Relaxed structures from a DFT study of these cases:
- bis(tert-butylimido)bis(dimethylamido)molybdenum adsorbed on a full inhibitor layer of trimethoxy(propyl)silane (bound by Si(nPr)(OMe)3 → SiC5H13O2* + CH3O*; 1.7 per nm²) on bare TiN(100)
- the reaction [CH3O]* + Mo(NtBu)2(NMe2)2 → NMe2* + [CH3O]Mo(NtBu)2(NMe2) (Mo(NtBu)2(NMe2)2 = bis(tert-butylimido)bis(dimethylamido)molybdenum) at a full inhibitor layer of trimethoxy(propyl)silane (bound by Si(nPr)(OMe)3 → SiC5H13O2* + CH3O*; 1.7 per nm²) on bare TiN(100)
- the reaction Mo(NtBu)2(NMe2)2 → Mo(NtBu)2(NMe2)* + NMe2* (Mo(NtBu)2(NMe2)2 = bis(tert-butylimido)bis(dimethylamido)molybdenum) at a full inhibitor layer of trimethoxy(propyl)silane (bound by Si(nPr)(OMe)3 → SiC5H13O2* + CH3O*; 1.7 per nm²) on bare TiN(100)
- bis(tert-butylimido)bis(dimethylamido)molybdenum adsorbed on a full inhibitor layer of trimethoxy(propyl)silane (bound by Si(nPr)(OMe)3 → SiC5H13O2* + CH3O*; 1.7 per nm²), less one molecule per cell, on bare TiN(100)
- the reaction [CH3O]* + Mo(NtBu)2(NMe2)2 → NMe2* + [CH3O]Mo(NtBu)2(NMe2) (Mo(NtBu)2(NMe2)2 = bis(tert-butylimido)bis(dimethylamido)molybdenum) at a full inhibitor layer of trimethoxy(propyl)silane (bound by Si(nPr)(OMe)3 → SiC5H13O2* + CH3O*; 1.7 per nm²), less one molecule per cell, on bare TiN(100)
- the reaction Mo(NtBu)2(NMe2)2 → Mo(NtBu)2(NMe2)* + NMe2* (Mo(NtBu)2(NMe2)2 = bis(tert-butylimido)bis(dimethylamido)molybdenum) at a full inhibitor layer of trimethoxy(propyl)silane (bound by Si(nPr)(OMe)3 → SiC5H13O2* + CH3O*; 1.7 per nm²), less one molecule per cell, on bare TiN(100)

They can include metastable forms and reference structures, such as a clean host or a free molecule. Learned potentials proposed many of the starting structures, and made any amorphous part.

A slab (C30H78MoN84O9Si3Ti80), relaxed in r2SCAN+rVV10 with the first 80 atoms held:
285
Lattice="13.3585 0 0 0 13.3585 0 0 0 30" pbc="T T F"
N 0 0 6
N 6.679 0 6
Ti 4.676 0.668 6
Ti 11.355 0.668 6
N 2.672 1.336 6
N 9.351 1.336 6
Ti 0.668 2.004 6
Ti 7.347 2.004 6
N 5.343 2.672 6
N 12.023 2.672 6
Ti 3.34 3.34 6
Ti 10.019 3.34 6
N 1.336 4.008 6
N 8.015 4.008 6
Ti 6.011 4.676 6
Ti 12.691 4.676 6
N 4.008 5.343 6
N 10.687 5.343 6
Ti 2.004 6.011 6
Ti 8.683 6.011 6
N 0 6.679 6
N 6.679 6.679 6
Ti 4.676 7.347 6
Ti 11.355 7.347 6
N 2.672 8.015 6
N 9.351 8.015 6
Ti 0.668 8.683 6
Ti 7.347 8.683 6
N 5.343 9.351 6
N 12.023 9.351 6
Ti 3.34 10.019 6
Ti 10.019 10.019 6
N 1.336 10.687 6
N 8.015 10.687 6
Ti 6.011 11.355 6
Ti 12.691 11.355 6
N 4.008 12.023 6
N 10.687 12.023 6
Ti 2.004 12.691 6
Ti 8.683 12.691 6
Ti 0 0 8.112
Ti 6.679 0 8.112
N 4.676 0.668 8.112
N 11.355 0.668 8.112
Ti 2.672 1.336 8.112
Ti 9.351 1.336 8.112
N 0.668 2.004 8.112
N 7.347 2.004 8.112
Ti 5.343 2.672 8.112
Ti 12.023 2.672 8.112
N 3.34 3.34 8.112
N 10.019 3.34 8.112
Ti 1.336 4.008 8.112
Ti 8.015 4.008 8.112
N 6.011 4.676 8.112
N 12.691 4.676 8.112
Ti 4.008 5.343 8.112
Ti 10.687 5.343 8.112
N 2.004 6.011 8.112
N 8.683 6.011 8.112
Ti 0 6.679 8.112
Ti 6.679 6.679 8.112
N 4.676 7.347 8.112
N 11.355 7.347 8.112
Ti 2.672 8.015 8.112
Ti 9.351 8.015 8.112
N 0.668 8.683 8.112
N 7.347 8.683 8.112
Ti 5.343 9.351 8.112
Ti 12.023 9.351 8.112
N 3.34 10.019 8.112
N 10.019 10.019 8.112
Ti 1.336 10.687 8.112
Ti 8.015 10.687 8.112
N 6.011 11.355 8.112
N 12.691 11.355 8.112
Ti 4.008 12.023 8.112
Ti 10.687 12.023 8.112
N 2.004 12.691 8.112
N 8.683 12.691 8.112
Ti 3.345 10.002 10.145
N 6.683 0.001 10.24
Ti 11.344 0.643 10.202
Ti 4.659 0.693 10.231
N 9.347 1.334 10.228
Ti 0.698 1.994 10.197
Ti 7.338 1.995 10.201
N 5.344 2.673 10.244
N 12.036 2.663 10.232
Ti 3.346 3.329 10.221
Ti 10.017 3.331 10.226
N 1.337 4.01 10.23
N 8 4.001 10.234
Ti 5.972 4.669 10.211
Ti 12.69 4.695 10.216
N 10.689 5.347 10.229
Ti 2.025 6.028 10.24
Ti 8.689 6.004 10.22
N 0.008 6.675 10.23
N 6.671 6.677 10.229
Ti 4.654 7.354 10.223
Ti 11.366 7.352 10.201
N 9.353 8.02 10.239
Ti 7.329 8.692 10.227
N 5.334 9.355 10.248
Ti 10.044 10.036 10.208
N 1.341 10.688 10.244
N 8.021 10.687 10.23
Ti 12.671 11.341 10.23
Ti 6.007 11.365 10.238
N 4.005 12.017 10.236
Ti 2.019 12.71 10.202
Ti 8.708 12.689 10.212
N 0.001 13.355 10.227
N 2.67 1.341 10.263
N 4.003 5.344 10.265
N 2.67 8.025 10.252
Ti 0.663 8.668 10.251
N 12.024 9.346 10.251
N 10.691 12.022 10.26
Ti 9.455 1.316 12.218
Ti 12.044 2.682 12.206
Ti 1.353 4.003 12.214
Ti 8.037 4.096 12.209
Ti 10.656 5.242 12.207
Ti 6.662 6.662 12.211
Ti 9.242 8.027 12.218
Ti 1.277 10.713 12.224
Ti 8.044 10.701 12.213
Ti 4.015 12.108 12.21
Ti 13.341 13.354 12.209
N 0.651 2.005 12.338
Ti 5.207 2.715 12.283
N 3.318 3.339 12.347
N 6.026 4.673 12.317
Ti 0.088 6.633 12.267
N 4.679 7.369 12.322
Ti 2.627 7.917 12.308
Ti 5.486 9.345 12.303
Ti 12.048 9.46 12.294
N 10.012 10.003 12.329
N 1.998 12.692 12.314
N 8.691 12.697 12.331
Ti 6.676 13.236 12.267
N 4.671 0.667 12.354
N 11.369 0.682 12.354
N 10.022 3.326 12.399
N 12.685 4.656 12.368
N 2.002 5.994 12.407
N 8.678 6.007 12.398
N 0.657 8.69 12.362
N 7.36 8.681 12.411
N 6.017 11.352 12.391
N 12.709 11.367 12.392
Ti 2.62 1.306 12.515
Ti 4.015 5.378 12.482
Ti 10.681 12.014 12.507
N 7.391 2.024 12.657
N 11.3 7.306 12.655
N 3.311 10.113 12.786
Si 7.072 1.856 14.311
Si 11.61 7.358 14.318
O 2.548 1.322 14.421
O 4.208 5.434 14.396
Si 3.504 9.762 14.427
O 10.599 11.954 14.41
O 6.775 0.216 14.499
O 5.636 2.641 14.545
O 13.135 6.695 14.543
H 9.75 0.957 14.568
H 5.715 6.826 14.643
O 2.696 8.314 14.556
O 11.777 8.985 14.586
O 5.137 9.456 14.574
H 1.812 12.356 14.661
H 4.752 0.044 14.949
H 8.532 7.155 14.859
H 9.425 10.34 14.939
H 0.916 10.859 14.893
H 2.005 3.234 14.98
H 6.166 5.136 14.991
H 8.609 11.93 14.979
H 0.705 2.02 15.052
H 11.133 2.95 15.132
H 8.707 3.423 15.119
H 12.767 4.704 15.056
H 1.098 5.245 15.098
C 5.342 5.865 15.055
C 1.785 2.173 15.205
C 9.569 11.414 15.161
H 5.764 11.949 15.182
C 0.071 5.532 15.319
H 10.361 5.499 15.302
C 5.722 13.03 15.296
H 6.929 9.928 15.45
C 1.586 11.577 15.392
C 9.6 1.488 15.522
C 8.39 2.435 15.485
H 4.244 3.645 15.64
H 2.799 6.533 15.554
C 10.485 6.559 15.572
C 5.984 9.447 15.715
H 12.087 10.644 15.718
C 4.915 2.8 15.773
C 9.109 7.191 15.793
C 2.601 7.581 15.773
C 12.166 9.564 15.827
C 2.896 10.881 15.789
H 11.734 1.47 15.898
C 10.904 2.18 15.879
H 4.338 1.902 15.98
H 9.223 8.251 16.043
H 6.185 8.418 16.019
H 5.142 6.044 16.126
H 13.194 9.281 16.076
H 3.642 11.631 16.072
H 9.394 0.673 16.221
H 1.604 7.714 16.199
H 9.783 11.498 16.238
H 13.263 12.659 16.226
H 1.997 2.023 16.276
H 5.864 13.294 16.347
H 13.34 5.759 16.385
H 8.004 2.601 16.498
H 11.032 6.542 16.527
H 3.347 7.941 16.489
H 5.616 3.002 16.589
H 8.173 5.427 16.632
H 11.495 9.228 16.625
H 5.524 9.981 16.554
C 0.844 12.209 16.559
H 2.745 10.265 16.688
H 10.843 2.673 16.854
C 8.333 6.476 16.894
H 1.451 12.999 17.008
H 7.354 6.928 17.067
H 0.614 11.475 17.338
H 8.11 9.64 17.624
H 7.341 12.035 17.551
H 8.885 6.504 17.837
H 3.617 13.302 17.799
H 4.35 7.271 18.22
H 9.69 10.152 18.238
H 8.887 12.607 18.196
H 5.18 0.463 18.45
H 3.798 1.575 18.467
H 2.26 8.416 18.491
C 8.678 9.859 18.53
C 7.894 12.244 18.469
C 4.099 0.531 18.582
H 5.819 7.922 18.976
H 7.372 13.027 19.022
C 4.748 7.768 19.116
H 8.734 8.949 19.13
N 4.084 9.038 19.34
C 7.999 10.98 19.325
C 2.64 8.917 19.392
H 1.666 12.898 19.406
H 2.182 9.905 19.456
N 6.689 10.528 19.71
C 3.706 0.011 19.967
H 4.607 7.074 19.959
H 1.871 1.169 20.071
N 4.07 11.982 20.093
C 2.189 0.128 20.161
H 2.307 8.325 20.258
Mo 5.018 10.511 20.264
H 9.806 11.621 20.342
C 8.801 11.279 20.598
H 5.519 0.719 20.917
C 4.439 0.813 21.049
H 4.168 1.87 20.992
H 1.903 13.118 21.147
H 8.885 10.383 21.215
H 8.303 12.055 21.182
H 4.18 0.44 22.041
H 6.863 9.04 22.09
N 5.095 10.163 22.196
H 3.359 11.238 22.673
C 6.168 9.426 22.834
C 4.15 10.679 23.168
H 5.772 8.579 23.41
H 6.724 10.069 23.532
H 3.691 9.862 23.74
H 4.653 11.341 23.888

A slab (C30H78MoN84O9Si3Ti80), relaxed in r2SCAN+rVV10 with the first 80 atoms held:
285
Lattice="13.3585 0 0 0 13.3585 0 0 0 30" pbc="T T F"
N 0 0 6
N 6.679 0 6
Ti 4.676 0.668 6
Ti 11.355 0.668 6
N 2.672 1.336 6
N 9.351 1.336 6
Ti 0.668 2.004 6
Ti 7.347 2.004 6
N 5.343 2.672 6
N 12.023 2.672 6
Ti 3.34 3.34 6
Ti 10.019 3.34 6
N 1.336 4.008 6
N 8.015 4.008 6
Ti 6.011 4.676 6
Ti 12.691 4.676 6
N 4.008 5.343 6
N 10.687 5.343 6
Ti 2.004 6.011 6
Ti 8.683 6.011 6
N 0 6.679 6
N 6.679 6.679 6
Ti 4.676 7.347 6
Ti 11.355 7.347 6
N 2.672 8.015 6
N 9.351 8.015 6
Ti 0.668 8.683 6
Ti 7.347 8.683 6
N 5.343 9.351 6
N 12.023 9.351 6
Ti 3.34 10.019 6
Ti 10.019 10.019 6
N 1.336 10.687 6
N 8.015 10.687 6
Ti 6.011 11.355 6
Ti 12.691 11.355 6
N 4.008 12.023 6
N 10.687 12.023 6
Ti 2.004 12.691 6
Ti 8.683 12.691 6
Ti 0 0 8.112
Ti 6.679 0 8.112
N 4.676 0.668 8.112
N 11.355 0.668 8.112
Ti 2.672 1.336 8.112
Ti 9.351 1.336 8.112
N 0.668 2.004 8.112
N 7.347 2.004 8.112
Ti 5.343 2.672 8.112
Ti 12.023 2.672 8.112
N 3.34 3.34 8.112
N 10.019 3.34 8.112
Ti 1.336 4.008 8.112
Ti 8.015 4.008 8.112
N 6.011 4.676 8.112
N 12.691 4.676 8.112
Ti 4.008 5.343 8.112
Ti 10.687 5.343 8.112
N 2.004 6.011 8.112
N 8.683 6.011 8.112
Ti 0 6.679 8.112
Ti 6.679 6.679 8.112
N 4.676 7.347 8.112
N 11.355 7.347 8.112
Ti 2.672 8.015 8.112
Ti 9.351 8.015 8.112
N 0.668 8.683 8.112
N 7.347 8.683 8.112
Ti 5.343 9.351 8.112
Ti 12.023 9.351 8.112
N 3.34 10.019 8.112
N 10.019 10.019 8.112
Ti 1.336 10.687 8.112
Ti 8.015 10.687 8.112
N 6.011 11.355 8.112
N 12.691 11.355 8.112
Ti 4.008 12.023 8.112
Ti 10.687 12.023 8.112
N 2.004 12.691 8.112
N 8.683 12.691 8.112
Ti 3.345 10.002 10.143
N 6.682 0.001 10.239
Ti 11.344 0.643 10.201
Ti 4.658 0.693 10.231
N 9.346 1.335 10.228
Ti 0.698 1.994 10.197
Ti 7.338 1.995 10.201
N 5.344 2.673 10.244
N 12.036 2.663 10.232
Ti 3.346 3.329 10.221
Ti 10.017 3.332 10.226
N 1.337 4.01 10.23
N 8 4.001 10.234
Ti 5.972 4.669 10.211
Ti 12.689 4.695 10.216
N 10.689 5.347 10.229
Ti 2.024 6.028 10.24
Ti 8.689 6.003 10.22
N 0.008 6.675 10.23
N 6.671 6.677 10.229
Ti 4.654 7.354 10.223
Ti 11.366 7.352 10.201
N 9.353 8.02 10.239
Ti 7.328 8.692 10.226
N 5.333 9.355 10.248
Ti 10.044 10.036 10.208
N 1.341 10.688 10.244
N 8.021 10.687 10.23
Ti 12.671 11.341 10.229
Ti 6.006 11.364 10.238
N 4.005 12.017 10.236
Ti 2.019 12.71 10.202
Ti 8.708 12.689 10.212
N 0.001 13.355 10.227
N 2.67 1.341 10.263
N 4.003 5.344 10.265
N 2.67 8.026 10.252
Ti 0.663 8.668 10.251
N 12.024 9.346 10.25
N 10.691 12.022 10.259
Ti 9.455 1.316 12.217
Ti 12.044 2.682 12.206
Ti 1.353 4.003 12.214
Ti 8.037 4.096 12.21
Ti 10.656 5.243 12.207
Ti 6.662 6.662 12.211
Ti 9.242 8.026 12.218
Ti 1.278 10.713 12.223
Ti 8.044 10.701 12.212
Ti 4.015 12.107 12.21
Ti 13.342 13.353 12.209
N 0.651 2.005 12.339
Ti 5.207 2.715 12.283
N 3.318 3.339 12.347
N 6.026 4.673 12.316
Ti 0.087 6.633 12.267
N 4.679 7.369 12.322
Ti 2.627 7.917 12.308
Ti 5.486 9.345 12.302
Ti 12.048 9.461 12.293
N 10.011 10.003 12.329
N 1.998 12.691 12.314
N 8.69 12.697 12.329
Ti 6.675 13.236 12.267
N 4.671 0.667 12.354
N 11.369 0.683 12.354
N 10.022 3.326 12.399
N 12.684 4.656 12.368
N 2.002 5.995 12.408
N 8.677 6.007 12.399
N 0.657 8.69 12.362
N 7.36 8.681 12.411
N 6.017 11.351 12.391
N 12.709 11.367 12.391
Ti 2.62 1.306 12.515
Ti 4.015 5.378 12.483
Ti 10.681 12.014 12.505
N 7.391 2.024 12.659
N 11.299 7.306 12.655
N 3.31 10.113 12.791
Si 7.071 1.854 14.312
Si 11.609 7.364 14.318
O 2.555 1.324 14.42
O 4.209 5.432 14.394
Si 3.506 9.758 14.43
O 10.599 11.957 14.406
O 6.773 0.213 14.496
O 5.635 2.641 14.545
O 13.131 6.696 14.546
H 9.745 0.95 14.57
H 5.71 6.828 14.649
O 2.694 8.311 14.556
O 11.783 8.992 14.579
O 5.139 9.449 14.574
H 1.857 12.393 14.699
H 8.534 7.205 14.872
H 9.438 10.338 14.949
H 0.934 10.909 14.893
H 4.751 0.037 14.953
H 1.987 3.226 14.99
H 6.167 5.137 14.988
H 8.608 11.922 14.97
H 0.705 1.993 15.063
H 11.131 2.939 15.131
H 8.702 3.418 15.139
H 12.74 4.712 15.07
H 1.079 5.227 15.091
C 5.341 5.864 15.056
C 1.784 2.161 15.211
C 9.572 11.416 15.16
H 5.767 11.944 15.179
C 0.058 5.531 15.322
H 10.343 5.517 15.302
C 5.723 13.024 15.296
H 6.927 9.947 15.445
C 1.615 11.602 15.411
C 9.597 1.479 15.525
C 8.386 2.425 15.494
H 2.77 6.52 15.537
H 4.234 3.637 15.635
C 10.481 6.574 15.575
C 5.991 9.449 15.711
H 12.108 10.656 15.699
C 4.915 2.801 15.773
C 9.112 7.22 15.805
C 2.601 7.57 15.768
C 12.194 9.577 15.81
C 2.909 10.873 15.802
H 11.73 1.46 15.901
C 10.902 2.171 15.88
H 4.35 1.898 15.99
H 6.211 8.422 16.007
H 13.228 9.298 16.038
H 5.14 6.034 16.128
H 9.241 8.276 16.07
H 3.668 11.601 16.103
H 9.393 0.663 16.223
H 1.615 7.724 16.214
H 9.783 11.514 16.236
H 2.004 2.009 16.281
H 13.306 12.691 16.266
H 5.869 13.286 16.347
H 13.343 5.762 16.389
H 7.997 2.58 16.507
H 11.03 6.547 16.528
H 3.369 7.9 16.475
H 5.616 3.019 16.585
H 8.154 5.458 16.622
H 11.54 9.241 16.623
H 5.525 9.971 16.555
C 0.879 12.22 16.591
H 2.738 10.248 16.69
H 10.841 2.667 16.854
C 8.33 6.501 16.898
H 7.357 6.963 17.08
H 1.496 12.99 17.06
H 0.636 11.472 17.352
H 8.121 9.737 17.648
H 7.387 12.143 17.621
H 8.884 6.508 17.84
H 3.703 13.239 17.848
H 4.588 7.467 18.162
H 9.736 10.22 18.19
H 8.971 12.69 18.196
H 3.839 1.544 18.446
H 5.248 0.466 18.489
H 2.455 8.55 18.496
C 8.735 9.942 18.528
C 7.985 12.34 18.514
C 4.164 0.514 18.609
C 4.932 7.862 19.129
H 6.007 8.028 19.068
H 8.804 9.028 19.121
H 7.502 13.129 19.094
C 8.111 11.07 19.359
C 2.806 8.958 19.453
N 4.248 9.098 19.455
H 1.75 12.85 19.455
H 2.332 9.928 19.608
N 6.816 10.634 19.804
H 4.745 7.081 19.881
C 3.771 0.043 20.01
H 1.903 1.155 20.046
C 2.249 0.128 20.185
H 2.46 8.275 20.244
N 4.168 12.031 20.198
H 9.975 11.681 20.291
Mo 5.153 10.586 20.378
C 8.978 11.351 20.593
H 5.555 0.835 20.947
H 4.176 1.954 20.962
C 4.472 0.907 21.064
H 9.078 10.451 21.202
H 8.52 12.131 21.204
H 1.964 13.155 21.185
H 4.212 0.568 22.069
H 7.058 9.197 22.208
N 5.253 10.26 22.313
H 3.51 11.321 22.791
C 6.337 9.538 22.949
C 4.294 10.749 23.283
H 5.96 8.662 23.493
H 6.858 10.177 23.676
H 3.826 9.919 23.829
H 4.787 11.393 24.027

A slab (C30H78MoN84O9Si3Ti80), relaxed in r2SCAN+rVV10 with the first 80 atoms held:
285
Lattice="13.3585 0 0 0 13.3585 0 0 0 30" pbc="T T F"
N 0 0 6
N 6.679 0 6
Ti 4.676 0.668 6
Ti 11.355 0.668 6
N 2.672 1.336 6
N 9.351 1.336 6
Ti 0.668 2.004 6
Ti 7.347 2.004 6
N 5.343 2.672 6
N 12.023 2.672 6
Ti 3.34 3.34 6
Ti 10.019 3.34 6
N 1.336 4.008 6
N 8.015 4.008 6
Ti 6.011 4.676 6
Ti 12.691 4.676 6
N 4.008 5.343 6
N 10.687 5.343 6
Ti 2.004 6.011 6
Ti 8.683 6.011 6
N 0 6.679 6
N 6.679 6.679 6
Ti 4.676 7.347 6
Ti 11.355 7.347 6
N 2.672 8.015 6
N 9.351 8.015 6
Ti 0.668 8.683 6
Ti 7.347 8.683 6
N 5.343 9.351 6
N 12.023 9.351 6
Ti 3.34 10.019 6
Ti 10.019 10.019 6
N 1.336 10.687 6
N 8.015 10.687 6
Ti 6.011 11.355 6
Ti 12.691 11.355 6
N 4.008 12.023 6
N 10.687 12.023 6
Ti 2.004 12.691 6
Ti 8.683 12.691 6
Ti 0 0 8.112
Ti 6.679 0 8.112
N 4.676 0.668 8.112
N 11.355 0.668 8.112
Ti 2.672 1.336 8.112
Ti 9.351 1.336 8.112
N 0.668 2.004 8.112
N 7.347 2.004 8.112
Ti 5.343 2.672 8.112
Ti 12.023 2.672 8.112
N 3.34 3.34 8.112
N 10.019 3.34 8.112
Ti 1.336 4.008 8.112
Ti 8.015 4.008 8.112
N 6.011 4.676 8.112
N 12.691 4.676 8.112
Ti 4.008 5.343 8.112
Ti 10.687 5.343 8.112
N 2.004 6.011 8.112
N 8.683 6.011 8.112
Ti 0 6.679 8.112
Ti 6.679 6.679 8.112
N 4.676 7.347 8.112
N 11.355 7.347 8.112
Ti 2.672 8.015 8.112
Ti 9.351 8.015 8.112
N 0.668 8.683 8.112
N 7.347 8.683 8.112
Ti 5.343 9.351 8.112
Ti 12.023 9.351 8.112
N 3.34 10.019 8.112
N 10.019 10.019 8.112
Ti 1.336 10.687 8.112
Ti 8.015 10.687 8.112
N 6.011 11.355 8.112
N 12.691 11.355 8.112
Ti 4.008 12.023 8.112
Ti 10.687 12.023 8.112
N 2.004 12.691 8.112
N 8.683 12.691 8.112
Ti 3.348 10.004 10.135
Ti 11.383 0.629 10.195
Ti 4.656 0.684 10.229
N 9.359 1.33 10.226
Ti 0.687 1.964 10.2
Ti 7.332 1.997 10.218
N 5.339 2.671 10.245
N 12.036 2.664 10.228
Ti 3.343 3.33 10.215
Ti 10.018 3.335 10.22
N 1.336 4.005 10.232
N 7.999 4.002 10.226
Ti 5.973 4.671 10.205
Ti 12.696 4.695 10.216
N 10.691 5.347 10.223
Ti 2.025 6.037 10.24
Ti 8.689 6.004 10.216
N 0.01 6.675 10.229
N 6.67 6.679 10.225
Ti 11.367 7.347 10.218
Ti 4.651 7.355 10.221
N 9.352 8.022 10.237
Ti 7.324 8.694 10.224
N 5.331 9.355 10.246
Ti 10.048 10.038 10.206
N 8.021 10.686 10.227
Ti 6.004 11.362 10.239
Ti 12.681 11.367 10.22
N 3.993 12.017 10.249
Ti 1.984 12.717 10.217
Ti 8.706 12.685 10.204
N 6.681 13.356 10.238
N 2.67 1.338 10.265
N 4.002 5.346 10.261
N 2.67 8.032 10.258
Ti 0.661 8.67 10.256
N 12.028 9.357 10.252
N 1.342 10.69 10.26
N 10.692 12.021 10.263
N 0.004 13.352 10.257
Ti 9.445 1.319 12.194
Ti 12.035 2.69 12.202
Ti 1.357 4.006 12.214
Ti 8.041 4.097 12.2
Ti 10.651 5.242 12.201
Ti 6.663 6.66 12.207
Ti 9.238 8.026 12.214
Ti 1.286 10.71 12.237
Ti 8.041 10.7 12.208
Ti 4.015 12.096 12.227
N 4.675 0.658 12.349
N 11.34 0.686 12.305
N 0.658 2.031 12.293
Ti 5.219 2.718 12.283
N 3.329 3.351 12.318
N 6.029 4.672 12.303
Ti 0.09 6.631 12.27
N 4.678 7.365 12.312
Ti 2.631 7.933 12.32
Ti 5.479 9.34 12.306
Ti 12.039 9.446 12.289
N 10.009 10.003 12.322
N 8.691 12.698 12.31
Ti 6.674 13.238 12.267
N 10.021 3.325 12.39
N 12.685 4.657 12.355
N 2.007 5.999 12.413
N 8.675 6.01 12.395
N 0.657 8.691 12.369
N 7.356 8.681 12.403
N 6.016 11.349 12.395
N 12.707 11.349 12.381
N 2 12.688 12.36
Ti 13.328 0.023 12.542
Ti 2.644 1.311 12.526
Ti 4.017 5.377 12.485
Ti 10.669 12.012 12.531
N 7.388 2.026 12.61
N 11.294 7.301 12.62
N 3.312 10.109 12.845
Si 7.141 1.869 14.283
Si 11.591 7.35 14.292
O 2.652 1.506 14.378
O 4.259 5.417 14.376
O 10.521 11.938 14.401
O 6.879 0.229 14.479
N 13.114 0.265 14.468
H 12.106 2.133 14.541
O 5.69 2.616 14.548
O 13.098 6.657 14.528
O 11.781 8.978 14.533
O 5.187 9.343 14.524
Si 3.557 9.739 14.486
H 5.77 6.804 14.595
O 2.678 8.332 14.606
H 0.962 2.627 14.736
H 9.439 2.404 14.899
H 2.519 3.493 14.921
H 6.226 5.111 14.925
H 8.525 11.784 14.907
H 0.792 11.878 14.945
H 0.939 5.079 15.048
C 5.407 5.842 15.013
H 8.521 7.412 14.969
H 9.475 10.272 15.006
H 4.916 0.018 15.127
C 12.258 1.209 15.128
C 2.005 2.527 15.065
H 12.566 4.712 15.103
H 10.199 5.55 15.201
H 7.081 9.687 15.225
C 9.514 11.363 15.161
H 5.965 11.934 15.207
H 11.26 0.779 15.319
C 13.319 5.475 15.311
H 2.822 11.87 15.33
C 8.474 2.494 15.418
H 2.477 6.445 15.36
H 0.2 9.49 15.437
C 0.362 12.756 15.436
C 5.919 13.01 15.364
H 8.321 3.581 15.519
C 10.438 6.572 15.533
C 6.121 9.323 15.595
C 12.485 9.546 15.636
H 4.401 3.668 15.737
C 2.575 7.458 15.733
H 12.173 10.584 15.72
C 5.078 2.827 15.834
C 3.259 10.999 15.834
C 9.143 7.313 15.87
H 6.245 8.303 15.957
H 1.158 13.27 16.003
H 12.686 1.532 16.092
H 4.517 1.944 16.137
H 5.233 6.014 16.088
H 1.976 2.311 16.153
H 9.377 8.333 16.194
H 4.241 11.346 16.167
H 9.68 11.543 16.235
H 12.985 12.405 16.175
H 3.481 7.504 16.339
H 1.712 7.743 16.339
H 13.311 5.727 16.373
H 5.783 9.953 16.421
H 6.166 13.241 16.405
H 11.017 6.434 16.458
H 5.849 3.06 16.572
H 8.042 5.602 16.622
H 12.255 9.007 16.561
H 8.837 0.793 16.69
C 8.595 1.855 16.807
H 1.534 10.122 16.842
C 8.358 6.592 16.959
C 2.444 10.671 17.095
H 10.647 2.452 17.173
H 7.638 1.896 17.336
H 7.464 7.141 17.259
H 2.107 11.615 17.534
C 9.665 2.543 17.645
H 9.444 3.609 17.755
H 3.599 8.942 17.766
H 8.975 6.455 17.851
H 1.398 5.739 18.042
C 3.237 9.901 18.142
H 5.554 1.505 18.296
H 12.384 5.037 18.328
H 13.033 11.629 18.403
H 2.679 4.598 18.496
H 4.107 10.475 18.468
H 4.234 12.77 18.538
H 9.736 2.108 18.642
N 0.731 3.845 18.698
H 11.077 13.221 18.746
Mo 1.321 1.95 18.754
C 1.677 4.943 18.75
H 12.061 3.439 19.028
C 12.751 4.281 19.04
H 2.628 9.697 19.025
N 3.016 1.68 19.16
N 0.155 0.751 19.296
C 5.429 1.735 19.355
H 5.395 2.82 19.469
C 13.258 11.7 19.469
H 0.975 11.569 19.601
C 4.165 12.954 19.613
H 1.708 5.398 19.752
C 11.318 13.245 19.811
C 4.129 1.103 19.867
H 6.295 1.35 19.901
H 12.725 4.738 20.04
H 12.739 10.893 19.995
H 3.244 12.492 19.975
C 12.828 13.067 20.01
H 5.019 12.485 20.111
H 11 0.85 20.214
H 10.76 12.454 20.318
C 3.966 1.387 21.363
H 3.929 2.463 21.539
C 13.177 13.166 21.498
H 0.891 13.027 21.638
H 3.031 0.954 21.724
H 12.91 0.794 21.882
H 4.798 0.965 21.932
H 12.644 12.405 22.074
